Relaxed surfaces of CuMn2F9 (P-3m1)

Miller indices refer to the conventional cell with roughly a = 5.5 Å, c = 6.7 Å. A slab's termination, or an adsorbate's site, needn't be the most stable one. Unless it was free, the lattice is the bulk crystal's, which may come from another functional.

A (01-11) slab with H added as an adsorbate (2 Cu, 18 F, 1 H and 4 Mn atoms, net moment 13 μB), relaxed in RPBE with the first 13 atoms held:
25
Lattice="5.4906 0 0 -2.7453 8.2821 0 0 0 21.9589" pbc="T T F"
F 0 5.419 5.952
F 1.309 1.175 7.337
F 4.182 1.175 7.337
F -1.406 6.836 7.638
F 1.406 6.836 7.638
F -1.331 4.09 7.732
F 1.331 4.09 7.732
Mn 0 5.38 7.705
Mn 2.745 8.189 7.709
Cu 2.745 2.628 7.791
F 2.745 8.229 9.568
F 0 5.506 9.676
F 2.745 2.783 9.783
F -1.339 4.186 11.482
F 1.339 4.186 11.482
Cu 2.745 7.986 11.496
Mn 2.745 2.865 11.664
Mn 0 5.476 11.692
F 1.129 1.542 11.779
F 4.362 1.542 11.779
H 0 1.816 11.816
F -1.271 6.809 11.789
F 1.271 6.809 11.789
F 2.745 2.91 13.419
F 0 5.277 13.427

A (01-11) slab with H added as an adsorbate (2 Cu, 18 F, 1 H and 4 Mn atoms, net moment 13 μB), relaxed in RPBE with the first 13 atoms held:
25
Lattice="5.4906 0 0 -2.7453 8.2821 0 0 0 21.9589" pbc="T T F"
F 0 5.419 5.952
F 1.309 1.175 7.337
F 4.182 1.175 7.337
F -1.406 6.836 7.638
F 1.406 6.836 7.638
F -1.331 4.09 7.732
F 1.331 4.09 7.732
Mn 0 5.38 7.705
Mn 2.745 8.189 7.709
Cu 2.745 2.628 7.791
F 2.745 8.229 9.568
F 0 5.506 9.676
F 2.745 2.783 9.783
F -1.336 4.145 11.388
Cu 0.008 0.034 11.567
Mn 2.791 2.802 11.648
Mn -0.031 5.541 11.647
F -1.384 6.876 11.643
F 1.429 4.163 11.689
F 4.139 1.489 11.847
F 1.271 6.849 11.809
F 1.498 1.517 11.994
F -0.282 5.268 13.431
H 4.021 4.126 13.739
F 3.324 3.457 13.8

A (01-11) slab (2 Cu, 18 F and 4 Mn atoms, net moment 12 μB), relaxed in RPBE with the first 14 atoms held:
24
Lattice="5.4906 0 0 -2.7453 8.2821 0 0 0 21.9589" pbc="T T F"
F 2.745 2.907 6.042
F 0 5.388 6.054
F 1.424 1.447 7.753
F 4.067 1.447 7.753
Mn 2.745 2.752 7.783
Mn 0 5.495 7.785
F -1.313 6.799 7.788
F 1.313 6.799 7.788
F -1.357 4.142 7.946
F 1.357 4.142 7.946
Cu 2.745 8.274 7.928
F 2.745 2.783 9.676
F 0 5.506 9.783
F 2.745 8.229 9.891
Cu 2.745 2.612 11.666
F -1.328 4.077 11.733
F 1.328 4.077 11.733
Mn 0 5.367 11.757
F -1.406 6.816 11.825
F 1.406 6.816 11.825
Mn 2.745 8.172 11.751
F 1.311 1.164 12.113
F 4.179 1.164 12.113
F 0 5.411 13.511

A (01-11) slab with N added as an adsorbate (2 Cu, 18 F, 4 Mn and 1 N atoms, net moment 9 μB), relaxed in RPBE with the first 14 atoms held:
25
Lattice="5.4906 0 0 -2.7453 8.2821 0 0 0 21.9589" pbc="T T F"
F 2.745 2.907 6.042
F 0 5.388 6.054
F 1.424 1.447 7.753
F 4.067 1.447 7.753
Mn 2.745 2.752 7.783
Mn 0 5.495 7.785
F -1.313 6.799 7.788
F 1.313 6.799 7.788
F -1.357 4.142 7.946
F 1.357 4.142 7.946
Cu 2.745 8.274 7.928
F 2.745 2.783 9.676
F 0 5.506 9.783
F 2.745 8.229 9.891
F -1.371 6.867 11.539
F 1.329 6.905 11.543
Cu 2.742 2.726 11.634
Mn -0.001 5.519 11.724
F -1.301 4.208 11.796
F 1.325 4.233 11.8
F 1.318 1.262 11.938
F 4.184 1.283 11.938
Mn 2.741 8.231 11.948
N 2.742 7.915 13.444
F -0.009 5.704 13.469

A (01-11) slab with N added as an adsorbate (2 Cu, 18 F, 4 Mn and 1 N atoms, net moment 9 μB), relaxed in RPBE with the first 14 atoms held:
25
Lattice="5.4906 0 0 -2.7453 8.2821 0 0 0 21.9589" pbc="T T F"
F 2.745 2.907 6.042
F 0 5.388 6.054
F 1.424 1.447 7.753
F 4.067 1.447 7.753
Mn 2.745 2.752 7.783
Mn 0 5.495 7.785
F -1.313 6.799 7.788
F 1.313 6.799 7.788
F -1.357 4.142 7.946
F 1.357 4.142 7.946
Cu 2.745 8.274 7.928
F 2.745 2.783 9.676
F 0 5.506 9.783
F 2.745 8.229 9.891
F -1.483 6.821 11.512
Mn 0.405 0.209 11.725
N 1.57 1.238 11.745
Cu 2.776 2.66 11.656
F 3.929 4.212 11.739
F 4.452 1.322 11.798
F 1.064 4.07 11.823
Mn -0.1 5.446 11.772
F 1.135 6.71 11.752
F -2.558 8.117 13.417
F -0.259 5.518 13.506

A (01-11) slab with C added as an adsorbate (1 C, 2 Cu, 18 F and 4 Mn atoms, net moment 12 μB), relaxed in RPBE with the first 14 atoms held:
25
Lattice="5.4906 0 0 -2.7453 8.2821 0 0 0 21.9589" pbc="T T F"
F 2.745 2.907 6.042
F 0 5.388 6.054
F 1.424 1.447 7.753
F 4.067 1.447 7.753
Mn 2.745 2.752 7.783
Mn 0 5.495 7.785
F -1.313 6.799 7.788
F 1.313 6.799 7.788
F -1.357 4.142 7.946
F 1.357 4.142 7.946
Cu 2.745 8.274 7.928
F 2.745 2.783 9.676
F 0 5.506 9.783
F 2.745 8.229 9.891
F -1.337 6.85 11.539
F 1.337 6.85 11.539
Cu 2.745 2.644 11.647
Mn 0 5.501 11.73
F -1.305 4.206 11.794
F 1.305 4.206 11.794
Mn 2.745 8.203 11.963
F 1.337 1.262 12.085
F 4.154 1.262 12.085
F 0 5.684 13.472
C 2.745 7.852 13.547

A (01-11) slab with C added as an adsorbate (1 C, 2 Cu, 18 F and 4 Mn atoms, net moment 12 μB), relaxed in RPBE with the first 14 atoms held:
25
Lattice="5.4906 0 0 -2.7453 8.2821 0 0 0 21.9589" pbc="T T F"
F 2.745 2.907 6.042
F 0 5.388 6.054
F 1.424 1.447 7.753
F 4.067 1.447 7.753
Mn 2.745 2.752 7.783
Mn 0 5.495 7.785
F -1.313 6.799 7.788
F 1.313 6.799 7.788
F -1.357 4.142 7.946
F 1.357 4.142 7.946
Cu 2.745 8.274 7.928
F 2.745 2.783 9.676
F 0 5.506 9.783
F 2.745 8.229 9.891
F 2.677 5.677 10.521
Mn 1.228 4.357 10.849
F -0.078 3.077 11.168
Mn 2.077 7.276 11.324
Cu 3.636 2.369 11.561
F 3.82 0.455 11.874
F 2.273 3.596 12.27
F 0.96 6.154 12.282
C -2.159 7.462 12.641
F 1.125 0.329 12.981
F -1.791 6.511 13.462

A (01-11) slab with O added as an adsorbate (2 Cu, 18 F, 4 Mn and 1 O atoms, net moment 10 μB), relaxed in RPBE with the first 14 atoms held:
25
Lattice="5.4906 0 0 -2.7453 8.2821 0 0 0 21.9589" pbc="T T F"
F 2.745 2.907 6.042
F 0 5.388 6.054
F 1.424 1.447 7.753
F 4.067 1.447 7.753
Mn 2.745 2.752 7.783
Mn 0 5.495 7.785
F -1.313 6.799 7.788
F 1.313 6.799 7.788
F -1.357 4.142 7.946
F 1.357 4.142 7.946
Cu 2.745 8.274 7.928
F 2.745 2.783 9.676
F 0 5.506 9.783
F 2.745 8.229 9.891
F 1.327 6.941 11.49
F -1.29 6.976 11.488
Cu 2.759 2.915 11.631
Mn 0.008 5.639 11.735
Mn 0.023 0.134 11.809
F 1.335 1.416 11.802
F 4.205 1.418 11.787
F -1.325 4.337 11.872
F 1.299 4.304 11.865
O 2.75 7.97 13.322
F 0.007 5.864 13.471

A (01-11) slab with CO added as an adsorbate (1 C, 2 Cu, 18 F, 4 Mn and 1 O atoms, net moment 12 μB), relaxed in RPBE with the first 14 atoms held:
26
Lattice="5.4906 0 0 -2.7453 8.2821 0 0 0 21.9589" pbc="T T F"
F 2.745 2.907 6.042
F 0 5.388 6.054
F 1.424 1.447 7.753
F 4.067 1.447 7.753
Mn 2.745 2.752 7.783
Mn 0 5.495 7.785
F -1.313 6.799 7.788
F 1.313 6.799 7.788
F -1.357 4.142 7.946
F 1.357 4.142 7.946
Cu 2.745 8.274 7.928
F 2.745 2.783 9.676
F 0 5.506 9.783
F 2.745 8.229 9.891
Cu 2.687 2.684 11.643
F 0.953 3.908 11.615
F 3.919 4.431 11.6
Mn -0.059 5.403 11.699
Mn 2.69 8.04 11.737
F 1.637 6.454 11.776
F -1.162 7.014 11.755
F 3.944 0.74 12.01
F 0.955 1.133 12.305
F -0.06 5.391 13.468
C 2.811 2.711 13.557
O 2.884 2.732 14.691

A (01-11) slab with CO added as an adsorbate (1 C, 2 Cu, 18 F, 4 Mn and 1 O atoms, net moment 12 μB), relaxed in RPBE with the first 13 atoms held:
26
Lattice="5.4906 0 0 -2.7453 8.2821 0 0 0 21.9589" pbc="T T F"
F 0 5.419 5.952
F 1.309 1.175 7.337
F 4.182 1.175 7.337
F -1.406 6.836 7.638
F 1.406 6.836 7.638
F -1.331 4.09 7.732
F 1.331 4.09 7.732
Mn 0 5.38 7.705
Mn 2.745 8.189 7.709
Cu 2.745 2.628 7.791
F 2.745 8.229 9.568
F 0 5.506 9.676
F 2.745 2.783 9.783
F -1.112 3.885 11.501
F 1.596 4.374 11.507
Cu 2.736 8.252 11.544
F 1.263 1.72 11.633
Mn 2.73 2.795 11.648
Mn -0.015 5.439 11.63
F -1.493 6.494 11.579
F 1.057 6.899 11.606
F 3.828 1.352 11.665
F 2.743 2.934 13.406
F -0.012 5.363 13.376
C -2.687 8.248 13.521
O -2.656 8.251 14.653

A (0001) slab (4 Cu, 36 F and 8 Mn atoms, net moment 24 μB), relaxed in r2SCAN with the first 18 atoms held:
48
Lattice="5.3466 0 0 0 9.2605 0 0 0 27.4269" pbc="T T F"
Mn 2.673 1.543 11.539
Mn 0 6.174 11.539
F 1.37 0.791 12.564
F 3.977 0.791 12.564
F 2.673 3.049 12.564
F 1.304 5.421 12.564
F 4.043 5.421 12.564
F 0 7.679 12.564
Cu 0 0 13.713
Cu 2.673 4.63 13.713
F 0 1.581 14.863
F 1.304 3.84 14.863
F 4.043 3.84 14.863
F 2.673 6.212 14.863
F 1.37 8.47 14.863
F 3.977 8.47 14.863
Mn 0 3.087 15.888
Mn 2.673 7.717 15.888
F 0.172 4.322 7.906
F 4.155 2.128 7.99
F 2.592 6.49 8.139
F 3.985 8.63 8.253
F 1.305 8.693 8.341
Cu 5.299 0.683 8.474
Mn 4.762 3.433 9.149
F 3.264 4.257 9.144
F 0.901 2.179 9.287
Mn 2.657 7.752 9.276
F 2.642 0.044 10.401
F 4.028 6.94 10.367
F 1.332 6.96 10.399
F 4.046 2.27 10.494
F 0.113 4.521 10.462
F 3.972 2.362 16.933
F 2.561 0.109 16.966
F 0.034 4.585 17.026
F 1.341 6.931 17.029
F 3.992 6.95 17.059
F 1.773 2.449 18.143
Mn 0.016 6.139 18.151
F 4.759 0.375 18.279
Mn 3.26 1.197 18.278
Cu 2.721 3.946 18.954
F 1.367 5.197 19.087
F 4.035 5.261 19.174
F 0.08 7.401 19.288
F 3.867 2.503 19.437
F 2.507 0.306 19.522

A (01-11) slab (6 Cu, 54 F and 12 Mn atoms, net moment 36 μB), relaxed in r2SCAN with the first 30 atoms held:
72
Lattice="8.4733 0 0 3.3736 10.147 0 0 0 25.6363" pbc="T T F"
F 3.402 1.686 10.863
F 6.767 3.385 10.925
F 5.088 6.76 10.863
F 8.454 8.458 10.925
F 8.445 0.009 10.988
F 10.132 5.083 10.988
Mn 0 0 12.808
F 1.617 0.836 12.834
Cu 3.374 1.696 12.818
F 7.61 1.696 12.818
F 5.13 2.555 12.802
F 2.482 3.435 12.834
Mn 6.747 3.391 12.828
F 8.454 4.232 12.818
F 5.953 5.029 12.802
Mn 1.687 5.073 12.808
F 3.304 5.91 12.834
Cu 5.06 6.769 12.818
F 9.297 6.769 12.818
F 6.817 7.628 12.802
F 4.168 8.509 12.834
Mn 8.434 8.465 12.828
F 10.141 9.306 12.818
F 7.639 10.103 12.802
F 6.775 3.382 14.649
F 8.462 8.455 14.649
F 8.454 0.007 14.711
F 10.141 5.08 14.711
F 3.346 1.705 14.773
F 5.033 6.778 14.773
F 6.78 3.431 7.273
F 5.206 6.727 7.288
F 8.438 8.406 7.277
F 1.767 0.848 8.641
F 2.598 3.331 8.619
Mn 3.386 1.688 8.982
F 7.636 1.701 8.982
F 5.077 2.516 8.956
Mn 6.82 3.379 8.985
F 8.49 4.2 9.017
Cu 1.731 5.048 9.006
F 3.451 5.91 8.958
Mn 5.092 6.759 9.005
F 9.32 6.782 9.033
F 4.277 8.418 8.962
Mn 8.497 8.429 8.989
F 10.138 9.284 8.992
Cu 3.408 10.141 9.002
F 7.62 10.144 8.958
F 5.947 5.078 9.123
F 6.787 7.606 9.127
F 3.334 5.932 16.51
F 4.174 8.46 16.513
Cu 6.713 3.397 16.634
F 8.457 4.254 16.644
Mn 10.097 5.109 16.647
Mn 5.029 6.779 16.632
F 9.274 6.756 16.603
Cu 8.39 8.49 16.631
F 10.104 9.338 16.619
Mn 8.401 0.012 16.651
F 1.67 0.875 16.681
Mn 3.361 1.703 16.654
F 7.584 1.69 16.654
F 2.501 3.394 16.678
F 5.844 5.12 16.674
F 6.67 7.628 16.679
F 4.149 0.06 17.017
F 4.981 2.543 16.995
F 4.915 6.811 18.349
F 10.157 5.132 18.359
F 11.815 10.107 18.364

A (11-21) slab (5 Cu, 45 F and 10 Mn atoms, net moment 30 μB), relaxed in r2SCAN with the first 25 atoms held:
60
Lattice="8.4733 0 0 3.4128 7.7556 0 0 0 28.2107" pbc="T T F"
F 1.706 1.113 11.629
Mn 3.413 0.384 12.048
F 7.679 0.426 12.032
F 5.128 4.29 12.093
F 8.443 7.397 12.434
F 8.493 2.777 12.867
F 5.963 6.655 12.867
Cu 10.199 6.655 12.867
F 3.482 5.913 13.3
F 3.385 1.264 13.642
F 9.307 5.129 13.703
Mn 5.099 5.17 13.686
F 6.806 4.441 14.105
Mn 8.513 3.712 14.525
F 4.305 3.753 14.508
F 10.227 7.617 14.569
F 1.657 2.969 14.91
Cu 3.413 2.227 15.344
F 7.649 2.227 15.344
F 5.119 6.105 15.344
F 5.169 1.485 15.777
F 8.484 4.592 16.118
F 2.521 0.701 16.179
Mn 6.786 0.742 16.163
F 0.02 0.013 16.582
F 7.396 6.397 7.032
F 10.12 3.966 8.011
F 2.465 0.284 8.36
F 11.121 6.243 8.745
Mn 7.192 6.777 8.683
F 5.012 0.221 8.753
F 5.611 5.658 8.787
Cu 4.29 7.112 8.873
F 8.351 5.459 9.241
F 8.528 0.912 9.545
Mn 10.214 4.777 9.528
F 3.463 4.048 9.867
Cu 5.083 3.316 10.396
F 9.371 3.313 10.412
F 6.731 7.06 10.525
F 6.802 2.657 10.628
F 4.195 1.731 11.131
F 10.247 5.685 11.134
Mn 8.453 1.857 11.182
F 3.304 3.177 16.996
Mn 5.137 7.067 17.019
F 9.346 7.129 17.086
F 6.751 6.29 17.425
F 6.912 1.796 17.726
F 4.239 5.591 17.773
Cu 8.516 5.593 17.861
F 1.675 0.14 18.518
F 10.268 5.133 18.524
Mn 3.346 4.12 18.596
F 7.771 4.074 18.708
F 5.056 3.487 19.021
Mn 6.752 2.669 19.452
F 2.608 2.982 19.649
F 6.219 1.141 20.069
F 6.983 3.358 21.014

A (01-11) slab (3 Cu, 27 F and 6 Mn atoms, net moment 18 μB), relaxed in r2SCAN with the first 15 atoms held:
36
Lattice="5.3466 0 0 -2.6733 8.0405 0 0 0 25.574" pbc="T T F"
F 2.673 2.696 10.801
F 0 5.353 10.863
F 2.673 8.011 10.925
Mn 0 0 12.746
F -1.304 4.062 12.74
F 1.304 4.062 12.74
F 1.304 1.271 12.772
F 4.043 1.271 12.772
Cu 2.673 2.666 12.756
Mn 0 5.333 12.766
F -1.337 6.687 12.756
F 1.337 6.687 12.756
F 0 5.362 14.586
F 2.673 8.02 14.649
F 2.673 2.637 14.711
F 0 5.436 7.197
F 1.359 1.429 8.566
F 3.987 1.429 8.566
Cu 0 0.075 8.917
Mn 2.673 2.7 8.924
F 1.354 4.039 8.886
F 3.992 4.039 8.886
Mn 0 5.443 8.919
F -1.329 6.753 8.962
F 1.329 6.753 8.962
F 1.334 1.306 16.436
F 4.012 1.306 16.436
Cu 0 5.327 16.547
Mn 2.673 2.653 16.571
F 1.364 3.946 16.614
F 3.983 3.946 16.614
F -1.365 6.707 16.594
F 1.365 6.707 16.594
Mn 2.673 8.007 16.582
F 0 0.077 18.284
F 2.673 2.522 18.281

A (10-10) slab (6 Cu, 54 F and 12 Mn atoms, net moment 36 μB), relaxed in r2SCAN:
72
Lattice="8.4733 0 0 1.726 8.2956 0 0 0 28.1708" pbc="T T F"
F 8.089 4.138 7.196
F 4.112 0.373 7.491
F 1.299 2.266 7.76
F 5.392 6.204 7.956
F 3.435 7.866 7.96
Cu 0.424 0.789 8.572
Mn 8.998 3.736 8.597
Mn 5.136 7.705 8.73
F 3.938 3.287 8.771
F 9.398 7.663 8.85
F 7.891 2.148 9.42
F 8.356 5.276 9.475
F 6.744 7.61 9.612
F 2.916 1.076 9.69
F 1.734 3.422 10.061
F 4.293 6.886 10.176
Mn 3.479 2.743 10.326
Mn 8.539 6.972 10.318
F 5.125 2.103 10.704
F 1.76 6.345 11.03
F 3.87 4.284 11.112
F 7.016 0.247 11.222
Cu 6.842 2.094 11.703
Cu 3.462 6.183 11.79
F 7.589 6.298 11.752
F 2.864 2.108 12.008
F 6.781 3.894 12.288
F 8.654 1.95 12.354
F 3.403 8.09 12.523
F 5.16 5.997 12.636
Mn 1.688 1.399 13.314
Mn 6.803 5.512 13.284
F 5.79 1.474 13.437
F 2.703 5.438 13.457
F 8.567 5.221 13.897
F 1.706 3.111 14.085
F 6.806 7.259 14.085
F 3.32 1.001 14.274
F 0.71 0.784 14.713
F 6.096 4.748 14.733
Mn 5.083 0.71 14.887
Mn 1.724 4.822 14.857
F 6.726 0.225 15.535
F 1.736 6.427 15.648
F 3.232 4.272 15.817
F 5.105 2.328 15.883
F 9.022 4.114 16.163
Cu 8.424 0.039 16.381
F 6.023 8.22 16.419
Cu 5.044 4.127 16.467
F 4.87 5.975 16.949
F 8.016 1.938 17.059
F 3.379 8.172 17.14
F 6.761 4.119 17.467
Mn 8.407 3.478 17.845
Mn 5.073 7.546 17.853
F 9.319 7.631 17.995
F 1.679 2.8 18.11
F 8.97 5.146 18.481
F 6.868 6.908 18.559
F 3.53 0.945 18.696
F 3.995 4.074 18.751
F 4.214 6.855 19.321
F 7.948 2.934 19.4
Mn 8.476 6.813 19.441
Mn 2.888 2.486 19.574
Cu 2.989 5.432 19.598
F 6.494 0.018 20.214
F 1.704 6.651 20.211
F 2.114 3.956 20.411
F 7.774 5.849 20.68
F 3.798 2.084 20.974

A (21-30) slab (6 Cu, 54 F and 12 Mn atoms, net moment 36 μB), relaxed in r2SCAN with the first 32 atoms held:
72
Lattice="6.5735 0 0 0 14.1457 0 0 0 26.2102" pbc="T T F"
Mn 4.399 13.135 10.932
F 1.15 6.087 10.961
F 5.424 11.657 11.216
F 5.424 4.534 11.259
F 3.287 3.031 11.515
Cu 0 10.104 11.515
F 1.15 1.528 11.771
F 1.15 8.551 11.814
Mn 2.174 7.073 12.099
F 5.424 14.121 12.07
F 3.287 5.557 12.39
F 3.287 12.63 12.39
Mn 4.399 4.042 12.682
F 1.15 11.139 12.711
F 5.424 2.563 12.966
F 5.424 9.586 13.009
Cu 0 1.01 13.265
F 3.287 8.083 13.265
F 1.15 6.58 13.521
F 1.15 13.603 13.564
F 5.424 5.027 13.82
Mn 2.174 12.125 13.849
F 3.287 3.536 14.14
F 3.287 10.609 14.14
Mn 4.399 9.094 14.432
F 1.15 2.046 14.461
F 5.424 7.615 14.716
F 5.424 0.493 14.76
Cu 0 6.062 15.015
F 3.287 13.135 15.015
F 1.15 4.51 15.314
F 1.15 11.632 15.271
F 1.958 10.476 6.934
F 4.954 8.433 7.586
F 4.254 11.314 7.671
F 2.221 12.903 7.821
Mn 2.67 11.186 8.316
F 3.181 2.495 8.973
Cu 0.719 13.262 8.962
F 3.032 9.508 9.067
F 1.072 0.941 9.17
F 5.362 6.464 9.201
Mn 4.399 8.106 9.178
F 0.943 11.339 9.178
F 5.502 13.523 9.467
Cu 6.521 5.081 9.796
F 1.007 3.56 9.903
F 3.242 11.996 9.941
F 5.643 9.147 10.214
Mn 2.154 2.049 10.293
F 3.279 0.424 10.586
F 3.364 7.502 10.651
Mn 2.148 3.014 15.613
F 5.366 10.019 15.635
F 3.156 8.643 15.768
F 3.213 1.456 15.903
F 0.945 7.397 16.112
Mn 4.39 14.127 16.216
F 5.488 5.57 16.58
F 3.309 3.992 16.715
Cu 6.552 11.088 16.712
F 5.313 12.53 16.7
F 1.18 2.573 16.957
F 3.018 6.487 17.215
Mn 2.128 8.129 17.323
F 1.196 9.756 17.283
F 5.082 0.782 17.564
Mn 4.278 5.195 17.862
F 3.359 8.853 18.293
F 4.991 3.825 18.6
F 1.193 7.581 18.647
F 4.718 6.263 19.122

A (11-20) slab (4 Cu, 36 F and 8 Mn atoms, net moment 24 μB), relaxed in r2SCAN with the first 18 atoms held:
48
Lattice="6.5735 0 0 0 9.2605 0 0 0 24.9731" pbc="T T F"
F 3.287 0 11.15
Mn 2.174 1.543 11.15
F 1.15 3.049 11.15
Cu 0 4.63 11.15
F 5.424 6.212 11.15
Mn 4.399 7.717 11.15
F 1.15 0.791 12.454
F 3.287 2.315 12.487
F 5.424 3.84 12.519
F 1.15 5.421 12.519
F 3.287 6.945 12.487
F 5.424 8.47 12.454
Cu 0 0 13.823
F 5.424 1.581 13.823
Mn 4.399 3.087 13.823
F 3.287 4.63 13.823
Mn 2.174 6.174 13.823
F 1.15 7.679 13.823
F 5.016 3.7 7.007
F 1.203 5.429 7.263
F 3.346 6.801 7.337
F 5.357 1.457 8.233
F 1.187 7.772 8.313
Mn 4.41 3.097 8.493
Mn 2.179 6.183 8.451
Cu 6.554 9.245 8.536
F 3.171 4.568 8.665
F 1.17 0.854 9.794
F 3.34 2.23 9.808
F 5.571 3.818 9.786
F 1.083 5.604 9.818
F 5.378 8.432 9.807
F 3.229 6.969 9.888
F 3.229 2.339 15.085
F 1.083 0.974 15.155
F 5.378 3.802 15.166
F 1.17 5.484 15.179
F 3.34 6.86 15.165
F 5.571 8.448 15.187
F 3.171 9.198 16.308
Cu 6.554 4.615 16.437
Mn 2.179 1.552 16.522
Mn 4.41 7.728 16.48
F 1.187 3.141 16.66
F 5.357 6.087 16.74
F 3.346 2.17 17.636
F 1.203 0.798 17.71
F 5.016 8.33 17.966
